Relaxed surfaces of YCoWO6 (Pna21)

Miller indices refer to the conventional cell with roughly a = 10.8 Å, b = 5.1 Å, c = 7.2 Å. A slab's termination, or an adsorbate's site, needn't be the most stable one. Unless it was free, the lattice is the bulk crystal's, which may come from another functional.

A (100) slab (4 Co, 24 O, 4 W and 4 Y atoms), relaxed in r2SCAN+rVV10:
36
Lattice="5.1147 0 0 0 7.2046 0 0 0 26.712" pbc="T T F"
O 4.562 0.416 7.511
O 1.897 6.544 8.491
W 0.289 7.202 8.929
O 4.719 5.318 9.056
O 0.897 1.854 9.308
Co 0.165 3.564 9.37
Y 2.808 5.5 10.263
O 3.991 0.311 10.405
O 3.843 3.351 10.419
O 1.165 3.893 10.847
O 1.27 6.94 11.028
Y 2.299 1.755 11.103
O 4.323 5.449 11.982
Co 4.878 0.029 12.059
O 0.276 1.861 12.203
W 4.81 3.66 12.307
O 3.152 3.211 12.928
O 3.244 0.464 12.965
O 0.686 4.067 13.747
O 0.595 6.813 13.784
W 2.252 0.058 14.405
O 2.833 5.463 14.509
O 1.766 1.847 14.73
Co 2.321 3.631 14.653
Y 4.856 5.357 15.609
O 3.827 3.338 15.684
O 3.722 0.291 15.865
O 1.434 3.914 16.307
O 1.286 6.953 16.293
Y 0.251 1.898 16.449
Co 2.722 7.167 17.342
O 3.454 5.456 17.404
O 2.161 1.715 17.656
W 2.846 3.6 17.783
O 4.454 2.942 18.221
O 2.005 4.018 19.201

A (310) slab (16 Co, 96 O, 16 W and 16 Y atoms), relaxed in r2SCAN+rVV10:
144
Lattice="7.2046 0 0 0 18.6772 0 0 0 27.0717" pbc="T T F"
O 6.49 1.232 7.692
O 0.563 9.29 7.698
O 0.278 4.052 8.239
O 3.475 4.059 8.273
O 5.38 15.647 8.26
O 3.193 17.225 8.437
O 0.264 17.224 8.453
O 3.749 13.597 8.554
Y 5.546 3.077 8.663
O 6.958 13.548 8.72
O 1.894 6.145 8.752
Co 7.159 15.385 8.769
O 1.765 0.823 8.897
W 3.693 15.529 8.89
W 7.134 0.197 9.012
O 1.784 15.057 8.985
O 5.466 5.312 9.081
Co 0.076 5.679 9.059
O 5.421 9.707 9.094
Y 5.399 12.06 9.083
Co 3.499 0.171 9.322
W 3.563 5.68 9.269
W 0.124 9.173 9.351
Y 1.757 3.014 9.529
Y 1.753 12.883 9.483
O 5.321 18.391 9.519
Co 3.685 9.285 9.72
O 4.059 7.422 9.777
O 6.852 7.428 9.773
O 0.299 11.117 9.803
O 3.333 11.141 9.752
O 3.877 1.937 10.031
O 1.882 8.88 10.049
O 6.888 2.065 10.117
O 6.755 15.675 10.542
O 0.463 4.905 10.647
O 4.042 15.67 10.634
O 3.177 4.834 10.789
O 0.274 18.488 11.012
O 3.286 18.421 11.08
O 5.422 11.723 11.267
O 3.155 13.166 11.408
O 3.921 9.442 11.529
O 0.457 13.091 11.517
Y 5.394 17.452 11.533
O 1.815 2.032 11.627
O 6.92 9.401 11.567
Y 5.461 7.679 11.719
Co 7.194 11.252 11.673
W 3.609 11.426 11.802
Co 7.194 1.484 11.853
W 3.631 1.619 12.004
O 1.801 15.376 11.984
O 5.409 0.97 12.114
O 5.45 5.412 12.13
O 1.82 10.913 12.082
W 0.016 14.737 12.097
Y 1.769 8.629 12.309
Co 3.575 14.83 12.264
W 0.072 4.878 12.444
O 5.402 14.318 12.454
Co 3.625 5.059 12.607
O 0.335 6.883 12.619
O 3.338 6.929 12.65
Y 1.762 17.601 12.562
O 4.064 3.227 12.708
O 6.783 3.148 12.785
O 1.847 4.616 13.008
O 6.904 16.569 13.031
O 3.881 16.521 13.06
O 3.155 0.637 13.503
O 0.436 0.677 13.517
O 4.038 11.466 13.555
O 6.757 11.506 13.569
O 0.279 14.3 14.012
O 3.302 14.252 14.041
O 5.449 7.527 14.063
O 3.18 8.995 14.287
O 6.94 5.214 14.422
O 0.461 8.916 14.363
O 3.937 5.26 14.453
Co 0.023 7.084 14.465
Y 5.365 13.219 14.509
W 3.675 7.265 14.628
O 1.8 16.502 14.618
Y 5.371 3.514 14.762
Co 7.177 15.99 14.807
O 1.848 6.731 14.942
O 5.422 1.23 14.99
O 1.807 11.173 14.958
W 3.618 16.083 14.975
W 0.029 10.524 15.067
O 5.403 15.444 15.088
Co 3.592 10.659 15.219
W 0.006 0.717 15.27
Co 3.591 0.891 15.399
Y 1.859 4.464 15.353
O 5.417 10.111 15.445
O 0.319 2.701 15.542
O 3.317 2.742 15.505
Y 1.792 13.369 15.538
O 4.059 17.729 15.555
O 6.757 17.654 15.664
O 1.819 0.421 15.805
O 6.889 12.399 15.992
O 3.877 12.333 16.059
O 6.779 7.309 16.283
O 4.065 7.238 16.424
O 0.439 15.15 16.438
O 3.153 15.145 16.53
O 5.484 3.263 17.022
O 3.286 10.078 16.955
O 0.275 10.206 17.04
O 3.902 1.026 17.269
O 6.935 1.002 17.32
O 0.456 4.721 17.295
O 3.249 4.715 17.299
Co 0.083 2.858 17.351
Y 5.359 9.129 17.543
O 1.719 12.429 17.553
Y 5.355 17.937 17.589
W 3.726 2.97 17.721
W 7.166 6.463 17.803
Co 7.101 11.972 17.75
Y 1.797 0.083 17.988
O 1.819 2.436 17.978
Co 3.678 6.464 18.012
O 1.863 6.831 17.99
W 3.532 11.946 18.06
O 5.386 15.763 18.086
O 5.367 11.32 18.175
W 0.09 15.292 18.182
O 5.496 5.998 18.319
Co 3.556 15.435 18.303
Y 1.944 9.066 18.409
O 3.356 17.272 18.352
O 0.147 17.223 18.518
O 3.866 13.596 18.618
O 6.796 13.595 18.635
O 3.88 8.091 18.832
O 7.077 8.084 18.799
O 1.778 15.173 18.812
O 4.166 2.853 19.374
O 2.888 10.911 19.379

A (011) slab (12 Co, 72 O, 12 W and 12 Y atoms), relaxed in r2SCAN+rVV10 with the first 40 atoms held:
108
Lattice="8.8355 0 0 0 10.6489 0 0 0 27.6418" pbc="T T F"
O 8.372 0.247 11.651
O 3.954 5.077 11.651
O 8.252 5.572 11.821
O 3.834 10.402 11.821
O 3.664 7.605 12.315
O 8.082 8.368 12.315
Co 3.064 1.394 12.382
Co 7.482 3.93 12.382
O 6.63 2.254 12.842
O 2.212 3.07 12.842
W 7.178 6.902 12.875
W 2.76 9.071 12.875
O 1.966 0.267 13.443
O 6.383 5.058 13.443
O 1.909 5.591 13.522
O 6.327 10.382 13.522
Y 4.234 5.802 13.838
Y 8.651 10.171 13.838
O 4.24 1.526 13.878
O 8.658 3.798 13.878
O 5.841 7.579 13.954
O 1.423 8.395 13.954
O 8.316 6.615 14.361
O 3.898 9.358 14.361
W 6.053 1.578 14.46
W 1.635 3.747 14.46
Co 1.27 6.719 14.91
Co 5.688 9.255 14.91
O 7.831 1.29 15.044
O 3.414 4.034 15.044
Y 3.03 0.478 15.533
O 1.404 2.281 15.498
O 5.822 3.044 15.498
Y 7.448 4.847 15.533
O 3.07 6.851 15.526
O 7.488 9.123 15.526
O 5.411 0.247 15.821
O 0.994 5.077 15.821
O 5.291 5.572 15.991
O 0.873 10.402 15.991
O 1.814 5.749 7.512
O 6.232 10.224 7.512
O 6.518 7.505 8.191
O 2.1 8.468 8.191
Co 5.89 1.232 8.322
Co 1.472 4.093 8.322
O 0.754 2.431 8.637
O 5.171 2.893 8.637
W 1.452 6.968 8.836
W 5.87 9.006 8.836
O 4.788 0.221 9.312
O 0.37 5.104 9.312
O 4.874 5.556 9.386
O 0.456 10.418 9.386
O 7.167 1.477 9.639
O 2.75 3.847 9.639
Y 7.13 5.827 9.727
O 8.755 7.598 9.668
O 4.338 8.375 9.668
Y 2.712 10.147 9.727
W 0.187 1.557 10.14
W 4.605 3.767 10.14
O 2.477 6.567 10.245
O 6.894 9.406 10.245
O 1.951 1.311 10.838
O 6.369 4.014 10.838
Co 4.264 6.696 10.752
Co 8.681 9.277 10.752
O 4.323 2.332 11.283
O 8.741 2.993 11.283
O 6.034 6.888 11.335
O 1.616 9.085 11.335
Y 5.966 0.591 11.41
Y 1.549 4.734 11.41
O 0.709 7.625 16.449
O 5.127 8.349 16.449
Co 0.128 1.423 16.561
Co 4.546 3.901 16.561
O 3.692 2.254 17.003
O 8.11 3.07 17.003
W 4.236 6.894 17.041
W 8.654 9.08 17.041
O 7.812 5.608 17.612
O 3.394 10.366 17.612
O 7.867 0.261 17.665
O 3.449 5.063 17.665
O 1.355 1.603 18.024
O 5.773 3.722 18.024
Y 1.233 5.894 17.996
Y 5.651 10.079 17.996
O 2.892 7.545 18.164
O 7.31 8.429 18.164
O 5.386 6.638 18.517
O 0.968 9.335 18.517
W 3.323 1.635 18.734
W 7.741 3.69 18.734
Co 7.265 6.682 18.963
Co 2.848 9.291 18.963
O 5 1.195 19.149
O 0.582 4.129 19.149
Y 0.32 0.571 19.481
Y 4.738 4.754 19.481
O 0.06 6.887 19.544
O 4.477 9.087 19.544
O 7.635 2.221 19.751
O 3.217 3.104 19.751
O 2.515 0.281 19.9
O 6.933 5.044 19.9

A (101) slab (8 Co, 48 O, 8 W and 8 Y atoms), relaxed in r2SCAN+rVV10 with the first 30 atoms held:
72
Lattice="5.1147 0 0 0 12.8571 0 0 0 27.0384" pbc="T T F"
O 1.697 1.715 11.311
Co 2.828 11.325 11.303
O 3.154 3.944 11.43
W 4.807 4.766 11.437
Y 2.797 7.453 11.742
O 1.96 9.697 11.887
O 4.442 10.843 12.172
Y 0.239 0.233 12.277
O 0.673 3.782 12.6
Co 2.286 2.796 12.724
W 0.307 9.397 12.652
O 4.255 6.005 12.757
O 2.289 12.238 12.889
O 3.787 1.704 13.122
O 1.23 7.691 13.421
O 3.94 8.444 13.617
O 1.383 1.606 13.894
O 2.826 3.928 14.162
Co 4.844 6.915 14.286
O 0.86 10.162 14.294
W 2.865 0.356 14.42
O 4.518 12.391 14.413
Y 4.875 3.043 14.725
O 0.597 5.287 14.871
O 3.23 6.433 15.156
Y 2.318 8.681 15.261
W 2.25 4.987 15.636
O 1.884 12.229 15.584
O 3.417 1.595 15.741
Co 0.271 11.243 15.707
O 3.352 9.095 7.251
O 3.799 4.122 7.549
O 0.899 10.349 7.998
O 2.878 0.012 8.211
O 0.862 6.166 8.352
Co 4.637 3.022 8.474
W 2.35 9.496 8.574
O 0.558 1.292 8.805
Y 4.817 12.042 8.783
Y 2.33 4.866 9.1
O 3.139 2.48 9.258
W 2.203 0.978 9.634
O 1.964 8.062 9.596
O 3.414 10.497 9.679
Co 0.354 7.085 9.762
O 0.368 3.802 9.878
O 3.93 6.086 10.139
O 1.317 12.109 10.404
O 3.724 0.01 10.651
O 1.211 6.004 10.969
O 4.847 8.373 11.165
O 0.309 7.823 15.872
O 3.898 10.171 16.089
O 1.212 3.23 16.352
O 3.58 3.995 16.648
O 1.185 10.086 16.901
Co 2.655 2.367 17.284
O 3.236 7.905 17.323
O 4.911 12.475 17.294
O 1.612 5.66 17.351
W 4.92 8.775 17.52
Y 2.926 11.385 17.635
O 2.183 0.617 17.814
Y 0.03 4.241 18.203
O 4.164 2.149 18.352
W 0.467 0.952 18.499
Co 2.502 6.736 18.501
O 0.934 7.883 18.556
O 4.205 9.946 18.713
O 1.478 2.649 18.827
O 3.737 5.715 19.064
O 0.337 0.151 20
